Relaxed point defects in In2SeS (P3m1)

Each is one defect in a periodic cell, named by the atoms that it adds and removes. Nearby atoms may have rearranged, and its site needn't be the most stable one. Unless it was free, the lattice is the bulk crystal's, which may come from another functional.

Se in place of one In atom (In23S12Se13, charge +1), loosely relaxed in r2SCAN+rVV10:
48
Lattice="8.0199 0 -9.247 -4.0099 6.9454 -9.247 4.01 6.9454 9.247" pbc="T T T"
Se 3.938 6.873 -17.342
Se 4.036 6.862 -13.499
Se 5.999 3.477 -13.432
Se 5.99 10.39 -13.426
Se -0.049 6.932 -13.337
In 5.88 3.614 -9.404
In 0.243 7.039 -9.438
In 6.011 10.367 -9.419
In 2.015 3.526 -9.311
In 4.108 6.938 -9.296
S -1.745 5.73 -7.957
S -0.029 9.311 -7.85
S 7.919 2.246 -7.815
S 2.089 5.816 -7.759
S 4.029 9.282 -7.779
S 8.016 9.363 -7.774
S 5.785 12.783 -7.791
S 4.007 2.386 -7.742
S 6.089 5.809 -7.69
In -1.955 5.727 -5.535
In 1.997 5.767 -5.358
In -0.014 9.248 -5.448
In 3.98 9.217 -5.373
In 7.983 9.242 -5.374
In 3.971 2.304 -5.34
In 7.968 2.294 -5.339
In 5.992 5.779 -5.287
In 5.931 12.698 -5.34
Se -0.05 6.939 -4.195
Se 5.988 3.44 -4.077
Se 1.961 3.454 -4.109
Se 3.973 6.931 -4.071
Se 8.012 6.956 -4.08
Se 1.964 10.376 -4.14
Se 5.974 10.392 -4.116
In 2.018 3.562 -0.178
In 2.051 10.264 -0.19
In 6.06 3.523 -0.083
In 4.011 6.906 -0.062
In -0.016 7.013 -0.053
In 7.82 7.117 -0.149
S 1.961 5.821 1.486
S 6.006 5.795 1.503
S 4.044 9.243 1.455
In 1.975 5.797 3.889
In 5.973 5.764 3.905
In 3.992 9.214 3.861
Se 3.978 6.93 5.167

Se in place of one In atom (In23S12Se13, charge -1), relaxed in r2SCAN+rVV10:
48
Lattice="8.0199 0 -9.247 -4.0099 6.9454 -9.247 4.01 6.9454 9.247" pbc="T T T"
Se 4.037 6.955 -13.559
Se 0.171 6.951 -13.508
Se 6.062 3.56 -13.342
Se 6.056 10.423 -13.243
In 6.105 10.012 -9.486
In 6.14 3.352 -9.294
In 4.056 6.828 -9.282
In -0.03 6.94 -9.266
S 5.603 12.455 -8.196
S -2.055 5.756 -7.884
S 8.036 2.178 -7.754
S 4.054 2.352 -7.773
S 3.966 9.199 -7.8
S 2.012 5.792 -7.698
S 6.064 5.78 -7.688
S 8.123 9.219 -7.748
S -0.024 9.255 -7.7
In 6.141 12.898 -5.806
In -1.912 5.808 -5.519
In 4.068 2.376 -5.375
In 8.102 2.435 -5.406
In 4.054 9.308 -5.406
In 8.097 9.314 -5.354
In 2.068 5.828 -5.296
In 6.082 5.859 -5.295
In 0.047 9.309 -5.303
Se 6.059 10.626 -4.357
Se 6.081 3.518 -4.091
Se 0.006 6.955 -4.11
Se 4.066 7.032 -4.066
Se 2.11 3.514 -4.025
Se 8.038 7.059 -3.986
Se 2.072 10.417 -4.049
Se 10.453 6.702 -0.624
In 7.573 7.197 -0.398
In 5.957 3.532 0.007
In 0.11 6.835 0.036
In 2.142 10.376 -0.011
In 5.988 10.411 -0.001
In 1.925 3.509 0.097
In 3.912 6.895 0.07
S 5.9 5.761 1.612
S 4.085 9.207 1.628
S 1.992 5.761 1.751
In 6.038 5.817 3.99
In 4.087 9.277 4.03
In 2.081 5.862 4.148
Se 4.112 7.003 5.379

Se in place of one In atom (In23S12Se13, charge -3), relaxed in r2SCAN+rVV10:
48
Lattice="8.0199 0 -9.247 -4.0099 6.9454 -9.247 4.01 6.9454 9.247" pbc="T T T"
Se 4.004 8.4 -15.328
In 2.288 6.232 -14.585
In 5.7 6.239 -14.587
Se 6.043 3.61 -13.596
Se 0.026 7.019 -13.409
Se 6.044 10.571 -12.989
Se 3.983 6.52 -12.627
In 6.048 10.349 -9.395
In 2.246 3.39 -9.344
In 5.922 3.559 -9.276
In 4.228 6.734 -9.29
In -0.203 7.021 -9.252
In 8.009 6.676 -9.156
S 8.018 2.033 -8.239
S 3.941 9.186 -7.974
S 1.956 5.796 -7.915
S 8.047 9.127 -7.852
S -2.028 5.643 -7.744
S 6.035 12.587 -7.735
S 4.117 2.333 -7.56
S -0.124 9.242 -7.587
S 6.077 5.687 -7.462
In 4.032 9.358 -5.581
In 1.926 5.916 -5.503
In 8.018 9.377 -5.44
In -0.203 9.458 -5.167
In 4.199 2.517 -5.128
In 6.049 5.744 -5.037
Se 5.968 10.54 -4.358
Se 1.93 3.607 -4.262
Se 2.065 10.546 -4.299
Se -0.051 7.025 -4.174
Se 3.9 7.1 -4.236
Se 8.034 7.149 -4.017
Se 5.973 3.612 -3.68
In -0.005 13.426 -0.257
In 1.989 10.363 -0.156
In 5.793 3.391 -0.087
In 2.107 3.527 -0.054
In 3.873 6.78 -0.077
In 8.255 7.056 0.022
S 6.077 5.828 1.331
S 4.082 9.209 1.273
S 2.009 5.712 1.705
In 6.081 5.924 3.741
In 3.978 9.381 3.677
In 1.975 5.754 4.141
Se 4.099 7.113 4.991

Se in place of one In atom (In23S12Se13, charge -2, atomic moments summing to 0.6 μB), relaxed in r2SCAN+rVV10:
48
Lattice="8.0199 0 -9.247 -4.0099 6.9454 -9.247 4.01 6.9454 9.247" pbc="T T T"
Se 4.039 8.396 -15.285
In 5.733 6.193 -14.497
In 2.254 6.186 -14.429
Se 6.014 3.574 -13.558
Se -0.026 7.034 -13.375
Se 5.966 10.482 -13.035
Se 4.002 6.582 -12.541
In 5.919 3.516 -9.307
In 4.178 6.736 -9.288
In -0.223 7.044 -9.27
In 6.114 10.538 -9.339
S 8.043 2.005 -8.178
S 4.001 9.223 -8.093
S 1.945 5.784 -7.971
S 8.046 9.172 -7.906
S -1.993 5.654 -7.672
S 4.1 2.338 -7.592
S 6.073 5.702 -7.573
S -0.085 9.246 -7.595
S 6.035 12.651 -7.604
In 4.021 9.373 -5.674
In 1.919 5.898 -5.551
In 8.005 9.386 -5.482
In 4.18 2.504 -5.158
In -0.196 9.432 -5.168
In 6.048 5.751 -5.135
Se 1.932 3.611 -4.274
Se 3.908 7.108 -4.344
Se 2.072 10.532 -4.337
Se 5.946 10.491 -4.349
Se -0.012 7.011 -4.157
Se 8.005 7.153 -4.066
Se 6.008 3.61 -3.788
In 5.767 3.42 -0.148
In 3.852 6.785 -0.071
In 6.198 10.28 -0.12
In 2.048 10.424 -0.136
In 0.01 13.409 -0.069
In 2.124 3.544 -0.008
In 0.063 6.691 0.045
In 8.257 7.041 0.024
S 6.076 5.829 1.317
S 4.059 9.19 1.314
S 2.011 5.701 1.738
In 6.063 5.921 3.729
In 3.967 9.352 3.723
In 1.966 5.734 4.179
Se 4.09 7.075 5.038

Se in place of one S atom (In24S11Se13, charge -2), loosely relaxed in r2SCAN+rVV10:
48
Lattice="8.0199 0 -9.247 -4.0099 6.9454 -9.247 4.01 6.9454 9.247" pbc="T T T"
In 2.287 6.001 -14.317
In 5.878 5.82 -14.132
Se 5.755 10.213 -13.746
Se -0.007 6.941 -13.288
Se 6.103 3.313 -13.245
Se 4.051 6.552 -12.492
In 5.574 3.79 -9.578
In 2.075 3.491 -9.337
In 3.939 7.208 -9.243
In 6.086 10.589 -9.176
In -0.243 6.88 -9.146
Se 8.042 2.595 -8.827
S 1.977 5.839 -7.804
S 5.969 5.971 -7.814
S 0.098 9.28 -7.829
S 3.989 2.323 -7.692
S 4.048 9.453 -7.66
S 8.039 9.373 -7.624
S 6.049 12.781 -7.517
S -2.129 5.994 -7.32
In 7.804 1.717 -6.189
In 6.019 5.714 -5.412
In 1.96 5.771 -5.396
In -0.066 9.24 -5.413
In 4.078 2.324 -5.276
In 4.03 9.279 -5.269
In 8.007 9.263 -5.209
Se 6.159 3.427 -4.267
Se 1.968 3.454 -4.152
Se 4.002 6.897 -4.165
Se 8.035 6.867 -4.147
Se 1.948 10.418 -4.126
Se 0.085 6.984 -4.037
Se 5.995 10.427 -4.016
In 2.456 3.811 -0.364
In 0 13.647 -0.178
In 6.105 3.513 -0.14
In 4.098 7.083 -0.114
In -0.01 7.135 -0.042
In 8.214 6.974 0.065
In 1.898 10.771 0.142
S 6.05 5.853 1.435
S 2.045 5.965 1.402
S 3.972 9.4 1.439
In 1.978 5.652 3.798
In 6.102 5.766 3.846
In 4.007 9.202 3.823
Se 4.004 6.866 5.023

Se in place of one S atom (In24S11Se13, charge -1, atomic moments summing to 0.6 μB), relaxed in r2SCAN+rVV10:
48
Lattice="8.0199 0 -9.247 -4.0099 6.9454 -9.247 4.01 6.9454 9.247" pbc="T T T"
Se 5.859 10.241 -13.653
Se -0.086 6.911 -13.275
Se 6.048 3.316 -13.22
Se 3.985 6.879 -12.964
In 5.621 3.85 -9.527
In 1.981 3.556 -9.327
In 3.986 7.13 -9.293
In -0.172 6.919 -9.175
In 6.093 10.724 -9.168
Se 8.025 2.615 -8.622
S 3.954 2.374 -7.78
S 1.992 5.877 -7.777
S 6.01 5.989 -7.775
S 0.089 9.32 -7.831
S 4.075 9.435 -7.725
S 8.042 9.449 -7.645
S -2.079 6.035 -7.375
S 6.081 12.925 -7.441
In 7.996 1.872 -6.006
In 4.041 2.236 -5.374
In 1.964 5.719 -5.377
In 6.025 5.659 -5.391
In -0.034 9.182 -5.423
In 4.007 9.187 -5.342
In 8.01 9.198 -5.25
In -2.08 5.745 -4.969
In 6.076 12.686 -5.029
Se 6.151 3.305 -4.343
Se 2 3.399 -4.151
Se 4.01 6.843 -4.154
Se 8.03 6.829 -4.132
Se 1.972 10.352 -4.142
Se 0.074 6.938 -4.022
Se 5.975 10.279 -3.974
In 2.411 3.817 -0.329
In 6.102 3.551 -0.124
In 4.092 7.134 -0.089
In 0.021 13.698 -0.117
In -0.009 7.186 -0.031
In 8.2 6.964 0.055
In 1.956 10.795 0.113
S 2.038 5.986 1.402
S 6.043 5.874 1.453
S 3.959 9.422 1.496
In 1.973 5.653 3.789
In 6.035 5.714 3.858
In 3.992 9.177 3.879
Se 3.973 6.833 5.065

S in place of one In atom (In23S13Se12, charge +1), loosely relaxed in r2SCAN+rVV10:
48
Lattice="8.0199 0 -9.247 -4.0099 6.9454 -9.247 4.01 6.9454 9.247" pbc="T T T"
S 3.847 6.628 -17.304
Se 3.98 7.092 -13.534
Se 5.955 10.339 -13.539
Se 5.984 3.413 -13.3
Se -0.033 6.906 -13.339
In 5.913 3.73 -9.409
In -0.08 6.947 -9.409
In 6.103 10.048 -9.442
In 2.106 3.485 -9.316
In 3.941 7.128 -9.281
S 8.11 2.771 -8.132
S 0.023 9.275 -7.885
S 4.125 2.265 -7.802
S -2.4 5.576 -7.757
S 1.967 5.839 -7.816
S 5.898 5.944 -7.729
S 8.014 9.144 -7.679
S 4.032 9.437 -7.681
S 6.182 12.378 -7.661
In 7.99 2.403 -5.771
In -0.012 9.221 -5.483
In 4.004 2.258 -5.404
In 1.999 5.727 -5.415
In -2.079 5.711 -5.279
In 5.964 5.772 -5.333
In 3.993 9.211 -5.287
In 7.987 9.175 -5.277
In 5.998 12.63 -5.183
Se 2.013 3.427 -4.15
Se 6.061 3.398 -4.243
Se -0.03 6.907 -4.214
Se 3.94 6.886 -4.073
Se 7.999 6.856 -4.06
Se 1.932 10.366 -4.12
Se 6 10.324 -3.972
In 2.236 3.807 -0.196
In 1.882 10.104 -0.193
In 6.084 3.585 -0.084
In 8.108 6.909 -0.123
In 0.001 6.851 -0.001
In 4.163 7.143 -0.034
S 6.08 5.873 1.519
S 2.154 6.001 1.5
S 3.996 9.494 1.508
In 5.969 5.746 3.919
In 2.006 5.777 3.888
In 3.982 9.221 3.895
Se 3.991 6.932 5.188

S in place of one In atom (In23S13Se12, charge +3), relaxed in r2SCAN+rVV10:
48
Lattice="8.0199 0 -9.247 -4.0099 6.9454 -9.247 4.01 6.9454 9.247" pbc="T T T"
S 4.856 8.884 -15.34
Se 4 7.228 -13.776
Se 5.934 3.397 -13.405
Se 0.019 6.9 -13.35
Se 6.125 10.445 -12.747
In 4.121 6.938 -9.592
In 5.971 10.375 -9.403
S 8.166 2.006 -8.004
S 3.966 9.188 -7.955
S 8.015 9.215 -7.953
S 5.931 12.763 -8.026
S -2.021 5.657 -7.918
S 2.077 5.76 -7.871
S 0.011 9.48 -7.77
S 3.914 2.318 -7.708
S 6.015 5.869 -7.707
In -0.015 7.048 -7.592
In 6.136 3.4 -7.442
In 5.935 12.865 -5.629
In -2.231 5.602 -5.451
In 7.979 9.22 -5.542
In 3.97 9.353 -5.548
In 2.212 5.71 -5.406
In -0.233 9.631 -5.258
In 3.859 2.285 -5.215
In 6.008 5.927 -5.203
Se -0.041 6.96 -4.77
Se 6.19 3.369 -4.735
Se 6.02 10.549 -4.381
Se 2.036 10.436 -4.178
Se 1.884 3.513 -4.082
Se 3.962 7.086 -4.109
Se 7.934 7.119 -3.966
In -0.027 13.489 -0.526
In 2.096 10.173 -0.323
In 5.954 10.303 -0.302
In 6.061 3.59 -0.232
In 2.044 3.799 -0.191
In 7.847 6.972 -0.205
In 0.227 6.763 -0.024
In 3.774 6.721 0.186
S 4.033 9.169 1.404
S 5.984 5.789 1.484
S 1.897 5.608 1.919
In 3.943 9.234 3.803
In 5.965 5.823 3.899
In 1.907 5.653 4.358
Se 4.034 7.036 5.186

S in place of one In atom (In23S13Se12, charge -1), relaxed in r2SCAN+rVV10:
48
Lattice="8.0199 0 -9.247 -4.0099 6.9454 -9.247 4.01 6.9454 9.247" pbc="T T T"
Se 4.012 6.929 -13.657
Se 0.183 6.881 -13.568
Se 6.07 3.501 -13.335
Se 5.997 10.312 -13.309
In 6.16 9.532 -9.707
S 6.686 12.142 -9.641
In 6.09 3.679 -9.299
In 3.981 6.825 -9.299
In 1.953 3.737 -9.216
In 0.045 7.005 -9.204
S 5.361 12.652 -8.17
S 8.061 2.398 -7.974
S 4.011 9.252 -7.87
S -2.04 5.907 -7.848
S 4.043 2.591 -7.733
S 6.081 5.953 -7.67
S 8.142 9.263 -7.707
S 0.011 9.353 -7.699
S 1.979 5.915 -7.523
In 6.137 12.713 -5.817
In 8.085 2.351 -5.602
In -1.884 5.747 -5.489
In 4.062 9.223 -5.468
In 4.061 2.337 -5.346
In 6.081 5.808 -5.27
In 0.048 9.228 -5.302
In 8.101 9.214 -5.316
In 2.052 5.763 -5.128
Se 6.051 10.508 -4.307
Se 6.134 3.443 -4.155
Se 2.087 10.385 -4.119
Se 2.093 3.412 -3.956
Se -0.028 6.924 -4.012
Se 4.09 7.003 -4.013
Se 8.045 6.977 -3.93
In 7.573 7.409 -0.176
In 6.009 3.604 -0.034
In 0.161 6.911 0.042
In 2.02 10.544 0.003
In 2.072 3.721 0.052
In 3.848 7.058 0.073
S 5.903 5.914 1.545
S 4.066 9.367 1.603
S 2.053 5.868 1.804
In 6.036 5.785 3.938
In 4.082 9.223 4
In 2.089 5.786 4.197
Se 4.137 6.953 5.367

S in place of one In atom (In23S13Se12, charge -3), loosely relaxed in r2SCAN+rVV10:
48
Lattice="8.0199 0 -9.247 -4.0099 6.9454 -9.247 4.01 6.9454 9.247" pbc="T T T"
S 4.005 8.313 -15.359
In 2.312 6.262 -14.598
In 5.676 6.267 -14.597
Se 6.053 3.611 -13.586
Se 0.032 7.016 -13.429
Se 5.988 10.533 -13.05
Se 3.981 6.46 -12.622
In 6.083 10.333 -9.378
In 4.232 6.732 -9.297
In -0.213 7.003 -9.27
In 5.985 3.502 -9.234
In 8.021 6.689 -9.154
S 8.025 1.946 -8.078
S 3.943 9.183 -7.987
S 1.957 5.788 -7.937
S 8.048 9.111 -7.803
S -2.034 5.641 -7.74
S 6.046 12.592 -7.734
S 4.117 2.324 -7.571
S -0.119 9.224 -7.595
S 6.082 5.672 -7.477
In 4.036 9.348 -5.591
In 1.907 5.91 -5.526
In 8.013 9.385 -5.39
In -0.199 9.459 -5.174
In 4.18 2.517 -5.14
In 6.049 5.737 -5.052
Se 5.945 10.542 -4.354
Se 1.922 3.606 -4.274
Se 3.891 7.085 -4.262
Se 2.063 10.541 -4.31
Se -0.06 7.024 -4.188
Se 8.029 7.132 -4.007
Se 5.99 3.587 -3.724
In 0.001 13.43 -0.252
In 5.79 3.375 -0.095
In 3.874 6.775 -0.089
In 1.962 10.343 -0.132
In 6.251 10.317 -0.109
In 2.053 3.476 -0.001
In 8.261 7.04 0.011
S 6.077 5.816 1.316
S 4.08 9.201 1.272
S 2.016 5.697 1.699
In 6.089 5.918 3.726
In 3.965 9.368 3.678
In 1.969 5.748 4.136
Se 4.101 7.095 4.982

S in place of one In atom (In23S13Se12, charge -2, atomic moments summing to 0.6 μB), loosely relaxed in r2SCAN+rVV10:
48
Lattice="8.0199 0 -9.247 -4.0099 6.9454 -9.247 4.01 6.9454 9.247" pbc="T T T"
Se 0.367 6.819 -13.709
Se 3.988 6.915 -13.415
Se 6.127 3.456 -13.294
Se 6.101 10.298 -13.301
S 6.431 12.054 -10.041
In 6.084 9.44 -9.744
In 1.963 3.775 -9.269
In 3.971 6.816 -9.251
In 6.162 3.626 -9.226
In -0.061 6.946 -9.137
S 8.056 2.342 -7.799
S 4.04 2.595 -7.768
S 4.049 9.219 -7.768
S 0.072 9.394 -7.778
S -2.118 5.927 -7.652
S 8.061 9.33 -7.651
S 6.089 5.931 -7.649
S 1.943 5.919 -7.502
In 6.397 12.628 -6.316
In 8.11 2.245 -5.414
In 4.119 2.263 -5.381
In 0.098 9.225 -5.387
In 4.145 9.252 -5.361
In -1.949 5.803 -5.269
In 6.127 5.801 -5.247
In 8.081 9.249 -5.24
In 2.096 5.759 -5.119
Se 6.08 10.567 -4.258
Se 6.12 3.451 -4.12
Se 2.092 10.397 -4.13
Se 2.13 3.381 -4.018
Se 0.057 6.971 -3.993
Se 4.129 6.977 -3.985
Se 8.088 6.964 -3.905
In 7.268 7.548 -0.291
In 6.257 3.742 0
In 1.986 3.693 0.122
In 0.155 6.979 0.097
In 3.784 7.032 0.076
In 1.922 10.639 0.072
S 8.999 5.634 0.559
S 4.023 9.393 1.537
S 5.848 5.982 1.585
S 2.003 5.866 1.852
In 4.107 9.231 3.933
In 6.158 5.821 3.971
In 2.145 5.778 4.245
Se 4.199 6.988 5.341

S in place of one Se atom (In24S13Se11, charge +4), relaxed in r2SCAN+rVV10:
48
Lattice="8.0199 0 -9.247 -4.0099 6.9454 -9.247 4.01 6.9454 9.247" pbc="T T T"
S 4.001 6.902 -13.558
Se 5.968 3.474 -13.284
Se 5.996 10.412 -13.35
Se -0.002 6.911 -13.239
In 4.065 7.209 -9.609
In 6.018 10.471 -9.264
S 8.123 2.28 -7.911
S -2.113 5.735 -7.927
S 2.124 5.761 -7.93
S -0.011 9.405 -7.869
S 3.896 2.264 -7.846
S 5.994 5.928 -7.819
S 3.986 9.304 -7.772
In -0.003 6.959 -7.683
S 7.985 9.286 -7.74
S 6.002 12.784 -7.735
In 6.007 3.486 -7.636
In 8.249 2.138 -5.453
In -2.259 5.596 -5.473
In 2.233 5.65 -5.472
In 3.783 2.113 -5.39
In 6.043 6.036 -5.354
In 3.993 9.318 -5.37
In 0.033 9.525 -5.407
In 7.987 9.256 -5.334
In 5.966 12.727 -5.343
Se -0.025 6.918 -4.813
Se 6.021 3.424 -4.747
Se 1.976 3.462 -4.114
Se 3.984 6.972 -4.097
Se 5.995 10.434 -4.081
Se 8.027 6.967 -4.028
Se 2.004 10.429 -4.038
In 2.023 3.741 -0.329
In 11.813 6.855 -0.346
In 5.827 10.299 -0.324
In 6.168 3.637 -0.201
In 7.999 6.748 -0.16
In 0.121 7.074 -0.199
In 2.009 10.177 -0.189
In 4.031 6.977 0.001
S 1.977 5.839 1.486
S 5.989 5.811 1.545
S 3.997 9.303 1.523
In 1.974 5.822 3.887
In 3.931 9.24 3.913
In 5.998 5.798 3.951
Se 3.971 6.945 5.176

S in place of one Se atom (In24S13Se11, charge -2), relaxed in r2SCAN+rVV10:
48
Lattice="8.0199 0 -9.247 -4.0099 6.9454 -9.247 4.01 6.9454 9.247" pbc="T T T"
In 5.377 5.632 -15.274
In 2.537 5.878 -14.498
Se 0.045 6.856 -13.524
Se 6.029 3.522 -13.268
Se 6.074 10.461 -13.237
S 3.592 7.237 -12.667
In 0.261 7.144 -9.575
In 4.116 7.004 -9.387
In 7.895 0.174 -9.339
In 6.195 10.537 -9.185
In 6.361 3.297 -9.148
S -1.856 5.756 -8.464
S 2.068 5.802 -7.886
S 4.069 2.354 -7.803
S 6.105 5.78 -7.807
S 4.092 9.337 -7.804
S 0.046 9.357 -7.816
S 5.971 12.798 -7.681
S 8.087 9.346 -7.555
S 8.144 2.108 -7.269
In 1.801 5.792 -5.486
In 3.99 2.253 -5.387
In 5.913 5.803 -5.424
In -0.114 9.177 -5.412
In 4.032 9.349 -5.397
In 8.044 9.258 -5.128
In 7.953 2.216 -4.84
Se -0.396 6.775 -4.508
Se 3.861 6.978 -4.261
Se 2.004 3.506 -4.164
Se 1.934 10.386 -4.212
Se 5.835 3.59 -4.06
Se 7.936 6.855 -4.08
Se 5.984 10.465 -4.044
In 2.033 10.172 -0.184
In 6.096 3.516 -0.128
In 3.958 7.039 -0.069
In 8.09 6.948 -0.046
In 0.034 7.153 -0.027
In 5.986 10.368 -0.044
In 1.81 3.335 0.126
S 5.993 5.847 1.398
S 1.971 5.794 1.483
S 4.03 9.272 1.586
In 6.022 5.774 3.804
In 1.945 5.752 3.891
In 3.928 9.27 4.003
Se 3.995 6.885 5.102

S in place of one Se atom (In24S13Se11, charge -4), relaxed in r2SCAN+rVV10:
48
Lattice="8.0199 0 -9.247 -4.0099 6.9454 -9.247 4.01 6.9454 9.247" pbc="T T T"
In 5.471 6.129 -14.957
In 2.642 5.745 -14.32
In 4.376 8.633 -14.032
Se 6.106 3.663 -13.546
Se 0.082 6.813 -13.521
Se 6.201 10.496 -13.171
S 3.121 7.344 -12.208
In 4.321 7.045 -9.636
In -0.072 7.174 -9.512
In 7.669 0.25 -9.17
In 7.818 7.03 -9.228
In 6.028 10.595 -9.201
In 6.185 3.529 -9.098
S -2.107 5.802 -8.159
S 2.071 5.884 -8.15
S 3.964 9.316 -7.852
S 4.062 2.317 -7.773
S -0.096 9.344 -7.686
S 5.993 5.814 -7.584
S 7.915 9.275 -7.605
S 5.829 12.753 -7.631
S 7.87 2.303 -7.284
In 2.071 5.782 -5.721
In 4.115 9.288 -5.452
In 4.273 2.219 -5.351
In 0.012 9.182 -5.271
In 6.119 5.704 -5.192
In 8.072 9.288 -5.183
Se -0.012 6.734 -4.475
Se 2.11 3.474 -4.401
Se 3.956 6.946 -4.273
Se 2.077 10.451 -4.241
Se 6.129 3.437 -4.009
Se 8.164 6.921 -4.028
Se 5.984 10.227 -3.928
In 3.842 6.954 -0.168
In 1.775 10.322 -0.152
In 6.156 10.364 -0.184
In 5.897 3.408 -0.124
In 8.061 6.945 -0.095
In 1.664 3.225 0.149
S 5.908 5.831 1.298
S 3.974 9.32 1.31
S 1.878 5.767 1.44
In 6.12 5.814 3.698
In 4.011 9.332 3.732
In 2.02 5.69 3.843
Se 4.063 6.979 4.913

S in place of one Se atom (In24S13Se11, charge -1, atomic moments summing to 0.6 μB), relaxed in r2SCAN+rVV10:
48
Lattice="8.0199 0 -9.247 -4.0099 6.9454 -9.247 4.01 6.9454 9.247" pbc="T T T"
Se -0.123 6.905 -13.366
S 3.953 6.942 -13.384
Se 5.964 10.363 -13.306
Se 5.97 3.404 -13.139
In 0.264 7.18 -9.488
In 7.952 0.176 -9.379
In 4.109 7.038 -9.379
In 6.154 3.49 -9.274
In 6.197 10.545 -9.181
S -1.842 5.946 -8.292
S 2.096 5.832 -7.856
S 4.065 2.352 -7.783
S 6.084 5.86 -7.788
S 4.093 9.35 -7.784
S 0.061 9.38 -7.773
S 8.086 2.361 -7.624
S 8.109 9.361 -7.578
S 6.118 12.813 -7.61
In -2.4 5.542 -5.805
In 1.844 5.744 -5.46
In 3.918 2.263 -5.384
In 5.921 5.74 -5.399
In -0.118 9.146 -5.38
In 3.973 9.239 -5.384
In 7.938 2.213 -5.223
In 8.01 9.237 -5.166
In 6.023 12.747 -5.198
Se -0.28 6.769 -4.378
Se 3.882 6.898 -4.2
Se 1.918 10.342 -4.17
Se 5.899 3.445 -4.11
Se 1.97 3.474 -4.113
Se 7.916 6.839 -4.073
Se 5.923 10.388 -4.024
In 6.089 3.536 -0.098
In 2.07 10.341 -0.115
In 1.996 3.511 0.002
In 8.189 6.934 -0.024
In 0.072 7.148 -0.009
In 4.012 7.11 -0.019
In 5.991 10.389 -0.015
S 6.053 5.87 1.437
S 2.027 5.86 1.51
S 4.024 9.347 1.645
In 5.933 5.712 3.826
In 1.914 5.715 3.911
In 3.892 9.226 4.053
Se 3.954 6.836 5.148

S in place of one Se atom (In24S13Se11, charge -3, atomic moments summing to 0.6 μB), relaxed in r2SCAN+rVV10:
48
Lattice="8.0199 0 -9.247 -4.0099 6.9454 -9.247 4.01 6.9454 9.247" pbc="T T T"
In 5.453 6.083 -15.015
In 2.542 5.835 -14.263
In 4.22 8.725 -14.096
Se 6.066 3.646 -13.541
Se 0.001 6.842 -13.484
Se 6.13 10.433 -13.21
S 3.267 7.271 -12.264
In -0.023 7.182 -9.543
In 4.271 7.087 -9.445
In 7.883 7.005 -9.271
In 7.788 0.197 -9.21
In 6.1 10.649 -9.167
In 6.221 3.441 -9.131
S -2.013 5.764 -8.214
S 2.068 5.875 -8.108
S 4.065 2.321 -7.782
S 4.015 9.385 -7.813
S -0.035 9.36 -7.725
S 6.023 5.77 -7.649
S 7.951 9.247 -7.635
S 5.969 12.79 -7.517
S 7.964 2.282 -7.334
In 1.98 5.795 -5.687
In 4.161 2.231 -5.359
In 4.089 9.319 -5.412
In -0.004 9.2 -5.314
In 6.052 5.709 -5.248
In 8.067 9.259 -5.216
Se -0.103 6.773 -4.463
Se 2.046 3.495 -4.369
Se 3.921 6.948 -4.287
Se 2.037 10.45 -4.212
Se 6.058 3.436 -4.048
Se 8.082 6.896 -4.045
Se 6.015 10.311 -3.976
In 3.872 6.932 -0.151
In 1.831 10.275 -0.176
In 6.106 10.348 -0.165
In 5.962 3.459 -0.132
In 8.178 6.917 -0.019
In 1.751 3.273 0.11
S 5.965 5.855 1.321
S 3.979 9.282 1.339
S 1.905 5.76 1.451
In 6.057 5.801 3.723
In 3.965 9.31 3.757
In 1.975 5.677 3.858
Se 4.008 6.957 4.947

S in place of one Se atom (In24S13Se11, charge -5, atomic moments summing to 0.6 μB), loosely relaxed in r2SCAN+rVV10:
48
Lattice="8.0199 0 -9.247 -4.0099 6.9454 -9.247 4.01 6.9454 9.247" pbc="T T T"
In 5.483 6.068 -14.882
In 2.607 5.842 -14.334
In 4.281 8.577 -14.008
Se 0.028 6.827 -13.507
Se 6.115 3.534 -13.442
Se 6.245 10.488 -13.109
S 3.079 7.265 -11.965
In 4.506 7.023 -9.833
In -0.055 7.179 -9.539
In 7.707 0.258 -9.237
In 7.81 7.003 -9.239
In 5.99 10.566 -9.221
In 6.112 3.592 -9.115
S 2.141 5.896 -8.209
S -2.098 5.82 -8.131
S 3.927 9.288 -7.902
S 4.03 2.351 -7.737
S -0.127 9.363 -7.688
S 5.807 12.758 -7.736
S 7.934 9.287 -7.64
S 6.018 5.827 -7.533
S 7.868 2.368 -7.442
In 2.096 5.818 -5.782
In 4.115 9.236 -5.51
In 4.205 2.233 -5.315
In -0.007 9.18 -5.272
In 6.163 5.651 -5.161
In 8.094 9.247 -5.214
Se 0.042 6.741 -4.461
Se 2.067 3.528 -4.397
Se 3.996 6.918 -4.285
Se 2.099 10.422 -4.28
Se 8.168 6.907 -3.994
Se 5.989 10.235 -4.037
Se 6.066 3.409 -3.947
In 1.813 10.373 -0.154
In 6.154 10.374 -0.195
In 5.849 3.397 -0.127
In 3.795 6.94 -0.135
In 8.025 7.004 -0.099
In 1.68 3.346 0.116
S 5.891 5.835 1.299
S 3.985 9.32 1.333
S 1.9 5.81 1.532
In 6.104 5.794 3.691
In 4.004 9.304 3.753
In 2.07 5.677 3.93
Se 4.113 6.979 4.97
